Relaxed structures from a DFT study of the coincidence interface of Pnma NiSi(010) with two sheets of graphene

They can include metastable forms and reference structures, such as a clean host or a free molecule. Learned potentials proposed many of the starting structures, and made any amorphous part.

A slab (C84Ni43Si43), relaxed in r2SCAN+rVV10 with the first 42 atoms held:
170
Lattice="5.0979 5.5565 0 -10.1958 11.1131 0 0 0 24.2858" pbc="T T F"
C 0 0 18.298
C 1.699 1.852 18.298
C -0.728 2.381 18.298
C 0.647 2.822 18.298
C -1.78 3.352 18.298
C 3.399 3.704 18.298
C 0.971 4.234 18.298
C 2.347 4.675 18.298
C -1.457 4.763 18.298
C -0.081 5.204 18.298
C -3.884 5.292 18.298
C -2.508 5.733 18.298
C 2.67 6.086 18.298
C -4.936 6.262 18.298
C 4.046 6.527 18.298
C 0.243 6.615 18.298
C -2.185 7.144 18.298
C 1.618 7.056 18.298
C -0.809 7.585 18.298
C -4.612 7.673 18.298
C -3.237 8.114 18.298
C -7.04 8.203 18.298
C 1.942 8.467 18.298
C -5.664 8.644 18.298
C -0.486 8.996 18.298
C -8.092 9.173 18.298
C 0.89 9.437 18.298
C -2.913 9.526 18.298
C -1.537 9.967 18.298
C -5.341 10.055 18.298
C -3.965 10.496 18.298
C -7.768 10.584 18.298
C -6.393 11.025 18.298
C -1.214 11.378 18.298
C -8.82 11.554 18.298
C -3.641 11.907 18.298
C -2.266 12.348 18.298
C -6.069 12.436 18.298
C -4.693 12.877 18.298
C -7.121 13.406 18.298
C -4.37 14.288 18.298
C -5.422 15.258 18.298
Si 4.429 5.313 4.342
Si -0.756 5.504 4.348
Ni 1.044 1.217 4.447
Ni -1.509 1.892 4.424
Si 1.886 3.319 4.388
Si 1.866 8.916 4.35
Si -3.383 9.134 4.418
Si -5.748 10.883 4.427
Si -0.787 11.169 4.379
Si -3.376 14.629 4.409
Ni 1.007 6.85 4.452
Ni -4.148 7.008 4.489
Ni -1.626 7.612 4.457
Ni -6.678 7.709 4.504
Ni -4.086 12.449 4.514
Ni -6.578 13.027 4.512
Ni -1.639 4.071 5.889
Ni 0.906 4.7 5.914
Ni -4.232 4.782 5.87
Si -2.564 6.275 5.939
Si -0.021 8.172 5.926
Ni -1.665 9.759 5.911
Si 0.025 2.511 5.959
Ni 3.454 4.064 6.013
Si 2.58 6.218 5.953
Si -7.644 11.818 6.041
Si -5.099 8.218 6.084
Ni -6.784 9.7 6.104
Ni -9.322 10.31 6.126
Si -2.539 11.967 6.084
Si -5.057 13.686 6.084
Ni -4.195 10.406 6.17
Si 1.832 9.059 7.531
Ni -1.587 1.96 7.614
Si -0.684 5.309 7.553
Ni 0.964 6.862 7.602
Ni -1.545 7.518 7.612
Si -0.683 10.978 7.619
Ni 0.944 1.284 7.706
Si 1.844 3.511 7.663
Ni -4.068 6.915 7.675
Si -3.162 9.061 7.663
Ni -6.708 13.11 7.701
Si 4.353 5.321 7.767
Ni -6.654 7.639 7.777
Si -5.822 10.919 7.799
Ni -4.126 12.486 7.806
Si -8.347 9.148 7.854
Ni -1.692 4.026 9.134
Ni 0.842 4.746 9.233
Ni -4.199 4.793 9.156
Si 0.018 8.308 9.161
Si 0.03 2.575 9.338
Si -2.365 6.174 9.301
Si 2.479 6.429 9.316
Ni -1.658 9.734 9.277
Ni -4.166 10.324 9.285
Si -7.678 11.8 9.314
Si -5.228 13.758 9.325
Si -5.002 8.182 9.374
Si -2.496 11.851 9.36
Ni 3.358 4.239 9.535
Ni -6.691 9.69 9.589
Ni -9.398 10.322 9.568
Ni -0.126 6.557 10.482
Ni -3.986 6.747 10.74
Ni -4.145 12.557 10.849
Ni -6.498 7.406 10.913
Ni 1.02 1.368 10.987
Ni -1.562 2.277 11.027
Si -3.133 8.732 11.022
Ni -6.764 13.077 10.954
Si 1.751 3.493 11.191
Si -0.661 4.454 11.224
Si -0.418 10.841 11.196
Si -8.113 8.918 11.264
Ni -3.044 4.486 11.392
Ni 2.046 5.733 11.355
Si 4.314 5.652 11.356
Si -5.124 10.639 11.391
Ni -0.84 8.674 11.453
Ni -2.65 10.751 11.458
Si 1.339 7.924 11.561
Si -1.974 6.605 11.77
Si -7.428 11.063 11.78
Si -5.328 14.523 11.764
C 0.379 1.392 14.933
C -0.674 2.362 14.928
C 2.078 3.244 14.936
C -0.349 3.772 14.929
C 1.024 4.215 14.931
C -2.777 4.302 14.927
C -1.403 4.743 14.934
C 3.777 5.096 14.94
C -3.831 5.273 14.922
C 1.35 5.625 14.93
C 2.724 6.067 14.932
C -1.077 6.153 14.934
C 0.297 6.596 14.932
C -3.507 6.683 14.925
C -2.132 7.126 14.931
C -5.932 7.212 14.908
C 3.05 7.477 14.931
C -4.559 7.655 14.915
C 0.621 8.006 14.93
C -6.986 8.184 14.918
C 1.996 8.448 14.931
C -1.806 8.537 14.927
C -0.433 8.978 14.925
C -4.233 9.064 14.918
C -2.859 9.507 14.916
C -6.66 9.593 14.935
C -5.286 10.036 14.927
C -9.089 10.124 14.95
C -0.107 10.388 14.917
C -7.714 10.565 14.948
C -2.534 10.917 14.906
C -10.142 11.095 14.942
C -4.961 11.447 14.931
C -1.16 11.359 14.908
C -3.588 11.889 14.917
C -7.389 11.977 14.947
C -6.014 12.418 14.944
C -8.443 12.948 14.94
C -3.262 13.298 14.926
C -5.69 13.828 14.945
C -4.315 14.27 14.945
C -6.744 14.8 14.944

A slab (C84Ni44Si44), relaxed in r2SCAN+rVV10 with the first 42 atoms held:
172
Lattice="5.0979 5.5565 0 -10.1958 11.1131 0 0 0 24.2858" pbc="T T F"
C 0 0 18.298
C 1.699 1.852 18.298
C -0.728 2.381 18.298
C 0.647 2.822 18.298
C -1.78 3.352 18.298
C 3.399 3.704 18.298
C 0.971 4.234 18.298
C 2.347 4.675 18.298
C -1.457 4.763 18.298
C -0.081 5.204 18.298
C -3.884 5.292 18.298
C -2.508 5.733 18.298
C 2.67 6.086 18.298
C -4.936 6.262 18.298
C 4.046 6.527 18.298
C 0.243 6.615 18.298
C -2.185 7.144 18.298
C 1.618 7.056 18.298
C -0.809 7.585 18.298
C -4.612 7.673 18.298
C -3.237 8.114 18.298
C -7.04 8.203 18.298
C 1.942 8.467 18.298
C -5.664 8.644 18.298
C -0.486 8.996 18.298
C -8.092 9.173 18.298
C 0.89 9.437 18.298
C -2.913 9.526 18.298
C -1.537 9.967 18.298
C -5.341 10.055 18.298
C -3.965 10.496 18.298
C -7.768 10.584 18.298
C -6.393 11.025 18.298
C -1.214 11.378 18.298
C -8.82 11.554 18.298
C -3.641 11.907 18.298
C -2.266 12.348 18.298
C -6.069 12.436 18.298
C -4.693 12.877 18.298
C -7.121 13.406 18.298
C -4.37 14.288 18.298
C -5.422 15.258 18.298
Si 4.272 5.24 4.107
Si -1.003 5.498 4.065
Ni 3.385 7.38 4.147
Si 1.664 8.86 4.054
Si -3.607 9.16 4.138
Si -0.995 11.168 4.135
Si 1.705 3.205 4.152
Ni 0.782 6.814 4.155
Ni -4.347 7.009 4.21
Ni -1.856 7.606 4.189
Si -5.833 10.814 4.175
Si -3.554 14.651 4.201
Ni 0.864 1.121 4.253
Ni -6.848 7.709 4.281
Ni -4.22 12.44 4.288
Ni -6.712 12.961 4.3
Ni -1.877 4.041 5.601
Ni 0.673 4.652 5.584
Si -0.232 8.139 5.642
Ni 0.668 10.3 5.585
Si -0.219 2.484 5.678
Ni 3.263 3.999 5.715
Si 2.349 6.157 5.651
Si -2.787 6.27 5.687
Ni -1.855 9.747 5.669
Si -7.789 11.741 5.791
Si -5.223 8.181 5.863
Ni -6.91 9.661 5.867
Si -2.698 11.964 5.885
Si -5.189 13.64 5.882
Ni -4.335 10.389 5.972
Ni -4.398 15.817 5.991
Si -0.891 5.265 7.246
Ni 0.745 6.819 7.304
Ni 3.25 7.467 7.34
Si 1.589 9.028 7.263
Ni 0.726 1.267 7.397
Si 1.622 3.494 7.352
Si 4.039 5.316 7.444
Ni -1.713 7.481 7.357
Si -0.821 10.921 7.389
Ni -6.895 13.102 7.391
Ni -4.215 6.88 7.476
Si -3.299 9.039 7.456
Ni -6.755 7.604 7.556
Si -5.953 10.905 7.561
Si -3.343 14.624 7.612
Ni -4.27 12.474 7.666
Ni -1.89 3.975 8.83
Ni 0.747 10.287 8.945
Si -0.204 2.49 9.018
Ni 0.601 4.667 8.986
Si -0.162 8.213 8.967
Si -7.834 11.776 8.969
Ni -4.568 15.913 9.04
Si -2.472 6.137 9.07
Si 2.082 6.468 9.139
Ni -1.792 9.684 9.095
Ni -4.286 10.332 9.058
Si -2.537 11.795 9.139
Si -5.551 13.781 9.113
Ni 3.059 4.235 9.24
Si -5.092 8.215 9.166
Ni -6.881 9.679 9.254
Ni -3.552 13.707 10.017
Ni -0.167 6.49 10.357
Ni -4.054 6.722 10.501
Si 4.067 5.761 10.641
Ni 0.896 1.188 10.665
Ni -1.801 2.277 10.728
Ni -6.432 7.338 10.73
Ni -6.982 13.152 10.715
Si -4.864 11.931 10.786
Si 1.334 3.405 10.867
Si -1.015 4.471 10.927
Si -3.201 8.756 10.864
Si -0.526 10.803 10.982
Ni -3.321 4.386 11.235
Ni -5.326 9.688 11.229
Ni -2.867 10.884 11.214
Ni 1.955 5.585 11.298
Ni -0.883 8.648 11.267
Si -7.16 11.085 11.278
Si -4.285 15.49 11.385
Si -2.098 6.612 11.549
Si 1.202 7.802 11.57
Si 3.481 3.881 11.962
Si -7.372 8.824 11.989
C 0.407 1.307 14.926
C -0.647 2.278 14.908
C 2.103 3.158 14.936
C -0.322 3.687 14.899
C 1.052 4.129 14.915
C -2.749 4.217 14.887
C -1.375 4.658 14.89
C 3.806 5.013 14.944
C -3.803 5.188 14.888
C 1.378 5.539 14.908
C 2.752 5.983 14.922
C -1.05 6.068 14.889
C 0.324 6.51 14.896
C -3.479 6.598 14.895
C -2.104 7.04 14.892
C -5.904 7.126 14.932
C 3.077 7.392 14.907
C -4.531 7.569 14.912
C 0.649 7.921 14.894
C 2.024 8.363 14.896
C -1.778 8.451 14.897
C -0.405 8.893 14.894
C -4.206 8.979 14.919
C -2.832 9.421 14.906
C -5.258 9.95 14.95
C -0.08 10.302 14.895
C -2.506 10.831 14.915
C -1.132 11.273 14.91
C -4.934 11.36 14.947
C -3.56 11.802 14.941
C -8.416 12.861 14.936
C -6.716 14.713 14.946
C -5.016 16.567 14.946
C -6.957 8.097 14.969
C -6.631 9.509 14.978
C -9.061 10.038 14.968
C -7.686 10.481 14.974
C -7.362 11.89 14.952
C -5.986 12.331 14.955
C -3.235 13.211 14.968
C -5.66 13.74 14.963
C -4.288 14.183 14.973

A slab (C84Ni46Si46), relaxed in r2SCAN+rVV10 with the first 42 atoms held:
176
Lattice="5.0979 5.5565 0 -10.1958 11.1131 0 0 0 24.2858" pbc="T T F"
C 0 0 18.298
C 1.699 1.852 18.298
C -0.728 2.381 18.298
C 0.647 2.822 18.298
C -1.78 3.352 18.298
C 3.399 3.704 18.298
C 0.971 4.234 18.298
C 2.347 4.675 18.298
C -1.457 4.763 18.298
C -0.081 5.204 18.298
C -3.884 5.292 18.298
C -2.508 5.733 18.298
C 2.67 6.086 18.298
C -4.936 6.262 18.298
C 4.046 6.527 18.298
C 0.243 6.615 18.298
C -2.185 7.144 18.298
C 1.618 7.056 18.298
C -0.809 7.585 18.298
C -4.612 7.673 18.298
C -3.237 8.114 18.298
C -7.04 8.203 18.298
C 1.942 8.467 18.298
C -5.664 8.644 18.298
C -0.486 8.996 18.298
C -8.092 9.173 18.298
C 0.89 9.437 18.298
C -2.913 9.526 18.298
C -1.537 9.967 18.298
C -5.341 10.055 18.298
C -3.965 10.496 18.298
C -7.768 10.584 18.298
C -6.393 11.025 18.298
C -1.214 11.378 18.298
C -8.82 11.554 18.298
C -3.641 11.907 18.298
C -2.266 12.348 18.298
C -6.069 12.436 18.298
C -4.693 12.877 18.298
C -7.121 13.406 18.298
C -4.37 14.288 18.298
C -5.422 15.258 18.298
Si -1.707 4.959 3.349
Si 0.861 8.519 3.346
Si -6.986 10.688 3.344
Si -1.831 10.68 3.331
Si -4.475 14.251 3.334
Si 0.701 3.078 3.359
Si 3.358 4.937 3.364
Ni 0.023 6.398 3.444
Ni -2.587 7.081 3.418
Si -4.339 8.524 3.35
Ni -5.25 12.119 3.426
Ni -2.714 12.778 3.407
Ni -0.045 0.912 3.467
Ni -5.185 6.468 3.45
Ni 2.572 7.083 3.477
Ni -7.752 12.796 3.451
Ni -2.725 9.251 4.834
Si -3.583 5.805 4.894
Si -1.022 7.714 4.9
Si -6.232 7.789 4.907
Ni -7.89 9.328 4.935
Ni -5.332 9.946 4.86
Ni -0.167 9.884 4.885
Si -3.677 11.456 4.898
Ni -2.658 3.656 4.999
Si 1.554 5.877 5.034
Si -6.192 13.337 5.019
Si -0.997 2.14 5.057
Ni 2.367 3.725 5.062
Ni -0.127 4.339 5.052
Si -8.712 11.528 5.053
Ni -5.282 15.518 5.085
Ni -5.2 6.487 6.528
Ni -2.661 7.157 6.505
Si 0.802 8.616 6.548
Si -4.345 8.69 6.511
Si -1.823 10.531 6.491
Si -1.735 4.969 6.638
Ni -0.072 6.457 6.641
Si -6.912 10.517 6.631
Ni -5.235 12.036 6.624
Ni -2.685 12.702 6.581
Si -4.346 14.226 6.689
Ni -0.062 0.914 6.766
Si 0.827 3.149 6.778
Si 3.365 4.912 6.782
Ni 2.495 7.128 6.757
Ni -7.719 12.729 6.788
Si -6.169 7.809 8.13
Ni -0.201 9.972 8.054
Si -3.56 5.907 8.21
Si -1.149 7.76 8.166
Ni -2.772 9.255 8.169
Ni -5.326 9.925 8.205
Si -3.679 11.368 8.171
Ni -2.72 3.741 8.263
Si 1.484 5.804 8.318
Ni -7.875 9.222 8.274
Si -0.987 2.241 8.356
Si -8.659 11.404 8.39
Ni 2.444 3.67 8.51
Ni -0.222 4.377 8.457
Si -6.031 13.212 8.464
Ni -5.249 15.425 8.472
Si 0.684 8.629 9.637
Ni -5.198 6.493 9.672
Ni -2.547 12.447 9.669
Ni -0.233 6.555 9.8
Ni 2.445 7.197 9.784
Ni -2.693 7.194 9.877
Si -4.365 8.673 9.869
Si -1.541 10.289 9.946
Ni -7.62 12.631 9.941
Ni -0.099 0.996 10.007
Si -1.9 5.034 10.113
Ni -5.003 11.962 10.142
Si -4.129 13.977 10.06
Si 0.894 2.989 10.181
Si 3.545 4.952 10.238
Ni -6.561 8.872 10.42
Ni -8.697 10.438 10.476
Ni 1.426 5.045 10.575
Si -6.712 10.964 11.191
Si -1.135 2.505 11.403
Ni -3.068 3.577 11.407
Si -4.546 5.273 11.524
Ni -0.474 8.759 11.525
Si -3.169 11.377 11.562
Si 1.027 7.004 11.698
Si -2.697 8.89 11.662
Ni -4.781 9.915 11.722
Si -6.188 7.098 11.77
C 0.35 1.299 14.861
C -0.704 2.271 14.887
C 2.049 3.152 14.858
C -0.379 3.682 14.9
C 0.995 4.123 14.885
C -1.432 4.652 14.931
C 3.748 5.004 14.862
C 1.321 5.532 14.911
C 2.695 5.975 14.894
C 0.267 6.504 14.949
C 3.019 7.385 14.914
C -7.016 8.092 14.938
C -6.691 9.501 14.907
C -5.316 9.943 14.919
C -9.118 10.031 14.861
C -7.744 10.472 14.872
C -4.99 11.355 14.91
C -3.616 11.796 14.942
C -7.418 11.883 14.858
C -6.044 12.325 14.873
C -8.472 12.855 14.852
C -3.292 13.207 14.916
C -5.719 13.736 14.86
C -4.345 14.177 14.874
C -6.773 14.707 14.853
C -5.073 16.559 14.856
C -2.806 4.21 14.952
C -3.859 5.181 14.977
C -1.107 6.062 14.951
C -3.534 6.591 14.977
C -2.159 7.033 14.975
C -5.961 7.12 14.975
C -4.587 7.562 14.98
C 0.593 7.915 14.974
C -1.834 8.443 14.995
C 1.967 8.356 14.952
C -0.46 8.885 14.995
C -4.261 8.972 14.965
C -2.887 9.414 14.992
C -0.136 10.295 14.995
C -2.562 10.824 14.984
C -1.189 11.266 14.995

A slab (C84Ni40Si40), relaxed in r2SCAN+rVV10 with the first 42 atoms held:
164
Lattice="5.0979 5.5565 0 -10.1958 11.1131 0 0 0 24.2858" pbc="T T F"
C 0 0 18.298
C 1.699 1.852 18.298
C -0.728 2.381 18.298
C 0.647 2.822 18.298
C -1.78 3.352 18.298
C 3.399 3.704 18.298
C 0.971 4.234 18.298
C 2.347 4.675 18.298
C -1.457 4.763 18.298
C -0.081 5.204 18.298
C -3.884 5.292 18.298
C -2.508 5.733 18.298
C 2.67 6.086 18.298
C -4.936 6.262 18.298
C 4.046 6.527 18.298
C 0.243 6.615 18.298
C -2.185 7.144 18.298
C 1.618 7.056 18.298
C -0.809 7.585 18.298
C -4.612 7.673 18.298
C -3.237 8.114 18.298
C -7.04 8.203 18.298
C 1.942 8.467 18.298
C -5.664 8.644 18.298
C -0.486 8.996 18.298
C -8.092 9.173 18.298
C 0.89 9.437 18.298
C -2.913 9.526 18.298
C -1.537 9.967 18.298
C -5.341 10.055 18.298
C -3.965 10.496 18.298
C -7.768 10.584 18.298
C -6.393 11.025 18.298
C -1.214 11.378 18.298
C -8.82 11.554 18.298
C -3.641 11.907 18.298
C -2.266 12.348 18.298
C -6.069 12.436 18.298
C -4.693 12.877 18.298
C -7.121 13.406 18.298
C -4.37 14.288 18.298
C -5.422 15.258 18.298
Si 1.319 4.412 4.822
Si -1.342 6.643 4.831
Ni 0.471 2.315 4.946
Ni -2.111 3.037 4.947
Si -3.818 4.517 4.855
Si 3.841 6.456 4.865
Ni 0.411 8.004 4.932
Ni -2.172 8.747 4.947
Si -8.988 10.071 4.925
Si -3.917 10.205 4.903
Si -6.326 11.967 4.908
Si -1.323 12.161 4.916
Ni -4.691 8.059 4.982
Ni -7.22 8.703 5.035
Ni -4.642 13.483 5.024
Ni -7.153 14.101 4.968
Si -0.536 3.66 6.407
Ni -2.21 5.231 6.38
Ni 0.312 5.814 6.36
Ni -4.762 5.901 6.447
Si 1.979 7.29 6.392
Si -0.572 9.306 6.438
Ni 2.867 5.134 6.467
Si -3.109 7.436 6.479
Ni -2.226 10.819 6.533
Si -8.191 12.893 6.509
Si -5.634 9.269 6.571
Ni -7.327 10.75 6.583
Ni -9.876 11.366 6.554
Ni -4.759 11.443 6.646
Si -3.1 12.979 6.592
Si -5.659 14.731 6.565
Ni -2.171 3.077 7.987
Si -1.232 6.498 8.03
Ni 0.369 2.369 8.12
Si 1.241 4.58 8.118
Si -3.798 4.652 8.097
Ni 0.414 8.006 8.059
Si 3.773 6.393 8.164
Ni -4.641 7.98 8.208
Ni -7.217 8.664 8.246
Ni -2.087 8.683 8.168
Si -8.933 10.144 8.243
Si -3.764 10.166 8.235
Si -6.394 12.026 8.24
Si -1.196 12.021 8.195
Ni -7.284 14.174 8.202
Ni -4.703 13.53 8.303
Ni -2.198 5.279 9.641
Si 1.962 7.333 9.637
Si -0.689 3.615 9.673
Ni 0.234 0.317 9.805
Ni 2.714 5.194 9.83
Ni 0.265 5.824 9.773
Si -3.029 7.411 9.844
Si -0.41 9.244 9.83
Ni -4.666 5.842 9.908
Si -5.612 9.252 9.895
Ni -7.312 10.751 9.873
Ni -2.106 10.762 9.873
Ni -4.737 11.417 9.875
Si -8.307 12.912 9.881
Si -3.049 12.906 9.887
Si -5.748 14.885 9.899
Ni 0.162 2.372 11.316
Ni -1.994 8.684 11.333
Ni -4.662 13.564 11.31
Ni -7.323 14.215 11.346
Si -3.504 4.504 11.443
Ni -4.572 7.982 11.391
Ni 0.647 7.986 11.365
Ni -7.22 8.685 11.379
Si -3.745 10.085 11.43
Si -8.982 10.152 11.418
Si -6.395 12.165 11.379
Si 1.129 4.464 11.469
Si -1.211 6.626 11.491
Si -1.22 12.15 11.453
Si -2.11 2.357 11.731
Ni -1.175 4.446 11.762
C 0.403 1.274 14.922
C -0.649 2.246 14.947
C 2.103 3.126 14.921
C 1.05 4.097 14.94
C -2.753 4.184 14.948
C -1.378 4.627 14.943
C 3.801 4.979 14.914
C -3.806 5.156 14.926
C 1.374 5.508 14.936
C 2.749 5.949 14.931
C -1.052 6.038 14.94
C 0.321 6.48 14.941
C -3.481 6.567 14.92
C -2.107 7.009 14.929
C -5.909 7.096 14.914
C 3.074 7.36 14.946
C -4.535 7.538 14.913
C 0.646 7.89 14.938
C -6.963 8.066 14.906
C -1.782 8.419 14.922
C -4.21 8.948 14.914
C -0.408 8.861 14.926
C -2.836 9.39 14.918
C -6.637 9.477 14.903
C -5.263 9.919 14.907
C -9.065 10.005 14.908
C -0.083 10.271 14.921
C -7.691 10.448 14.907
C -2.511 10.8 14.913
C -1.136 11.242 14.914
C -4.938 11.329 14.907
C -3.564 11.771 14.907
C -7.366 11.858 14.908
C -5.991 12.3 14.908
C -8.418 12.829 14.916
C -3.239 13.181 14.905
C -5.666 13.71 14.908
C -4.292 14.151 14.907
C -6.719 14.681 14.908
C -5.021 16.534 14.912
C -0.323 3.655 14.951
C 2.02 8.332 14.954

A slab (C84Ni40Si40), relaxed in r2SCAN+rVV10 with the first 42 atoms held:
164
Lattice="5.0979 5.5565 0 -10.1958 11.1131 0 0 0 24.2858" pbc="T T F"
C 0 0 18.298
C 0.324 1.411 18.298
C 1.699 1.852 18.298
C -0.728 2.381 18.298
C 2.023 3.263 18.298
C 3.399 3.704 18.298
C -0.405 3.793 18.298
C 0.971 4.234 18.298
C -2.832 4.322 18.298
C -1.457 4.763 18.298
C 3.722 5.116 18.298
C -3.884 5.292 18.298
C 1.295 5.645 18.298
C 2.67 6.086 18.298
C -1.133 6.174 18.298
C 0.243 6.615 18.298
C -3.56 6.703 18.298
C -2.185 7.144 18.298
C -5.988 7.232 18.298
C 2.994 7.497 18.298
C -4.612 7.673 18.298
C 0.566 8.026 18.298
C -7.04 8.203 18.298
C 1.942 8.467 18.298
C -1.861 8.555 18.298
C -0.486 8.996 18.298
C -4.289 9.085 18.298
C -2.913 9.526 18.298
C -6.716 9.614 18.298
C -9.144 10.143 18.298
C -5.341 10.055 18.298
C -0.162 10.408 18.298
C -7.768 10.584 18.298
C -2.589 10.937 18.298
C -1.214 11.378 18.298
C -5.017 11.466 18.298
C -3.641 11.907 18.298
C -7.445 11.995 18.298
C -6.069 12.436 18.298
C -3.318 13.318 18.298
C -5.745 13.847 18.298
C -4.37 14.288 18.298
Si -1.197 4.275 4.831
Si 3.894 4.31 4.767
Si -3.486 6.066 4.786
Si 1.509 6.099 4.828
Si -6.123 9.659 4.819
Si -0.992 9.663 4.841
Si -3.639 11.835 4.759
Si -8.82 11.895 4.795
Ni -4.544 13.932 4.817
Ni -1.906 2.098 4.916
Ni 0.586 2.883 4.913
Ni -1.802 7.544 4.936
Ni -4.371 8.214 4.861
Ni -1.89 13.165 4.934
Ni -7.073 13.293 4.858
Ni 0.732 8.243 4.952
Si -5.367 6.946 6.346
Si -8.072 8.969 6.304
Ni -4.532 10.418 6.281
Ni -7.148 11.111 6.288
Si -5.482 12.622 6.325
Ni -4.619 16.049 6.349
Si -2.855 8.871 6.379
Ni 0.606 10.375 6.437
Ni -1.99 11.035 6.372
Si -0.376 1.572 6.477
Si -2.838 3.296 6.547
Si 2.193 3.393 6.452
Ni 0.528 4.89 6.527
Ni 3.08 5.571 6.534
Si -0.286 7.038 6.528
Ni -1.968 5.498 6.589
Si -6.16 9.835 7.922
Ni -1.936 13.205 7.882
Ni -4.483 8.326 7.974
Si -1.01 9.786 8.046
Si -8.717 11.675 8.048
Si -3.666 11.691 7.964
Ni -4.476 13.873 8.018
Si -3.594 6.11 8.13
Ni -1.923 7.637 8.113
Ni -7.011 13.174 8.052
Si -6.121 15.388 8.119
Ni 0.64 2.787 8.152
Si 1.514 6.119 8.217
Ni 0.638 8.298 8.233
Si -1.042 4.278 8.288
Ni 3.182 7.64 8.27
Ni -2.036 11.142 9.483
Si -5.46 7.11 9.628
Si -7.938 8.821 9.634
Ni -4.647 10.439 9.649
Ni -7.103 11.05 9.62
Si -0.263 1.483 9.738
Si 2.237 3.343 9.707
Si -2.946 8.991 9.659
Si -5.429 12.573 9.691
Ni 0.565 4.887 9.84
Ni 3.153 5.519 9.822
Ni 0.496 10.495 9.811
Ni -4.484 15.924 9.763
Si -2.87 3.387 9.907
Ni -2.1 5.536 9.852
Si -0.394 6.972 9.878
Ni -1.997 7.776 11.228
Ni 0.546 8.434 11.221
Ni -4.536 8.454 11.227
Ni -1.882 13.072 11.2
Ni -4.284 13.63 11.239
Si -3.703 6.368 11.326
Si -1.274 9.934 11.314
Ni -7.019 13.148 11.254
Si 1.6 6.467 11.368
Si -6.401 9.706 11.433
Si -3.487 11.432 11.387
Si -5.889 15.118 11.478
Si -8.309 11.275 11.604
Ni -0.339 0.614 11.742
Si 0.908 2.492 11.806
Ni 2.141 4.343 11.791
C -0.832 2.477 14.946
C -1.884 3.448 14.908
C 0.867 4.329 14.947
C 2.242 4.77 14.947
C -1.559 4.858 14.895
C -0.185 5.3 14.912
C -3.986 5.387 14.874
C -2.612 5.829 14.878
C 2.567 6.181 14.936
C -5.04 6.359 14.883
C 3.941 6.623 14.949
C 0.14 6.71 14.899
C -2.287 7.24 14.878
C 1.514 7.152 14.909
C -0.913 7.681 14.883
C -4.715 7.77 14.894
C -3.34 8.212 14.887
C -7.142 8.298 14.924
C 1.84 8.562 14.894
C -5.768 8.74 14.916
C -0.588 9.091 14.882
C -8.195 9.268 14.946
C 0.786 9.533 14.878
C -3.015 9.621 14.898
C -1.641 10.063 14.889
C -5.442 10.15 14.929
C -4.068 10.592 14.916
C -1.316 11.474 14.893
C -3.743 12.002 14.925
C -2.369 12.444 14.912
C -4.796 12.972 14.942
C 1.597 1.946 14.99
C 0.542 2.918 14.969
C 3.297 3.798 14.968
C 4.995 5.651 14.969
C -7.87 10.679 14.967
C -6.495 11.121 14.954
C -8.924 11.65 14.988
C -6.171 12.531 14.957
C -7.224 13.501 14.977
C -4.471 14.383 14.951
C -5.526 15.353 14.966
